Relaxed surfaces of HfNbAl2 (I4/mmm)

Miller indices refer to the conventional cell with roughly a = 4.1 Å, c = 8.4 Å. A slab's termination, or an adsorbate's site, needn't be the most stable one. Unless it was free, the lattice is the bulk crystal's, which may come from another functional.

A (112) slab (14 Al, 7 Hf and 7 Nb atoms), relaxed in r2SCAN:
28
Lattice="5.0661 0 0 0 5.8263 0 0 0 29.3001" pbc="T T F"
Al 4.173 1.412 7.411
Al 4.173 4.414 7.411
Hf 1.651 2.913 7.505
Nb 1.691 0 7.676
Hf 5.008 0 9.893
Al 2.501 1.458 9.881
Nb 0.007 2.913 9.886
Al 2.501 4.368 9.881
Hf 3.382 2.913 12.24
Nb 3.386 0 12.297
Al 0.845 1.462 12.265
Al 0.845 4.364 12.265
Hf 1.716 0 14.65
Al 4.249 1.467 14.65
Nb 1.716 2.913 14.65
Al 4.249 4.359 14.65
Nb 0.046 0 17.004
Al 2.587 1.462 17.035
Al 2.587 4.364 17.035
Hf 0.05 2.913 17.06
Hf 3.49 0 19.407
Al 0.931 1.458 19.419
Nb 3.425 2.913 19.414
Al 0.931 4.368 19.419
Nb 1.741 0 21.624
Hf 1.78 2.913 21.795
Al 4.325 1.412 21.889
Al 4.325 4.414 21.889

A (100) slab (14 Al, 7 Hf and 7 Nb atoms), relaxed in r2SCAN:
28
Lattice="4.1198 0 0 0 8.2896 0 0 0 27.3594" pbc="T T F"
Hf 0 0 7.493
Al 2.06 2.134 7.524
Al 2.06 6.155 7.524
Nb 0 4.145 7.578
Nb 2.06 0 9.542
Al 0 2.076 9.502
Al 0 6.214 9.502
Hf 2.06 4.145 9.591
Hf 0 0 11.602
Al 2.06 2.067 11.623
Nb 0 4.145 11.639
Al 2.06 6.222 11.623
Nb 2.06 0 13.68
Al 0 2.064 13.68
Hf 2.06 4.145 13.68
Al 0 6.226 13.68
Al 2.06 2.067 15.736
Nb 0 4.145 15.72
Al 2.06 6.222 15.736
Hf 0 0 15.757
Nb 2.06 0 17.818
Hf 2.06 4.145 17.768
Al 0 2.076 17.857
Al 0 6.214 17.857
Al 2.06 2.134 19.835
Nb 0 4.145 19.781
Al 2.06 6.155 19.835
Hf 0 0 19.866

A (111) slab (32 Al, 16 Hf and 16 Nb atoms), relaxed in r2SCAN:
64
Lattice="5.8263 0 0 0 17.5732 0 0 0 25.9935" pbc="T T F"
Hf 2.913 3.909 7.63
Nb 0 3.893 7.779
Al 1.398 1.454 8.129
Al 4.428 1.454 8.129
Al 1.451 10.063 8.245
Al 4.375 10.063 8.245
Hf 0 7.69 8.85
Nb 2.913 7.759 8.949
Hf 2.913 16.683 8.945
Nb 0 16.712 9.102
Al 1.389 14.198 9.485
Al 4.437 14.198 9.485
Al 1.458 5.324 9.641
Al 4.368 5.324 9.641
Nb 0 11.661 10.143
Hf 2.913 11.73 10.067
Hf 0 2.878 10.341
Nb 2.913 2.916 10.295
Al 1.461 9.256 10.875
Al 4.366 9.256 10.875
Al 1.459 0.504 11.028
Al 4.367 0.504 11.028
Nb 0 6.835 11.638
Hf 2.913 6.828 11.643
Nb 2.913 15.69 11.628
Hf 0 15.678 11.735
Al 1.446 13.2 12.185
Al 4.38 13.2 12.185
Al 1.464 4.394 12.352
Al 4.363 4.394 12.352
Hf 0 10.766 12.943
Nb 2.913 10.799 12.88
Nb 0 1.945 13.113
Hf 2.913 1.978 13.05
Al 1.45 8.35 13.641
Al 4.377 8.35 13.641
Al 1.467 17.118 13.808
Al 4.359 17.118 13.808
Hf 2.913 14.639 14.258
Hf 0 5.916 14.351
Nb 2.913 5.909 14.356
Nb 0 14.627 14.365
Al 1.454 12.24 14.965
Al 4.373 12.24 14.965
Al 1.453 3.488 15.119
Al 4.374 3.488 15.119
Nb 0 9.828 15.699
Hf 2.913 9.866 15.653
Hf 0 1.014 15.926
Nb 2.913 1.083 15.851
Al 1.455 7.42 16.352
Al 4.372 7.42 16.352
Al 1.524 16.12 16.509
Al 4.302 16.12 16.509
Nb 2.913 13.605 16.891
Nb 0 4.985 17.044
Hf 0 13.634 17.049
Hf 2.913 5.054 17.143
Al 1.462 2.681 17.749
Al 4.364 2.681 17.749
Al 1.515 11.29 17.864
Al 4.311 11.29 17.864
Nb 2.913 8.851 18.214
Hf 0 8.835 18.364

A (001) slab (8 Al, 4 Hf and 4 Nb atoms), relaxed in r2SCAN with the first 8 atoms held:
16
Lattice="4.1198 0 0 0 4.1198 0 0 0 29.5068" pbc="T T F"
Al 2.06 0 11.645
Al 0 2.06 11.645
Nb 0 0 13.717
Hf 2.06 2.06 13.717
Al 2.06 0 15.79
Al 0 2.06 15.79
Hf 0 0 17.862
Nb 2.06 2.06 17.862
Al 2.06 0 7.57
Al 0 2.06 7.57
Nb 2.06 2.06 9.546
Hf 0 0 9.556
Al 2.06 0 19.94
Al 0 2.06 19.94
Nb 0 0 21.816
Hf 2.06 2.06 21.99
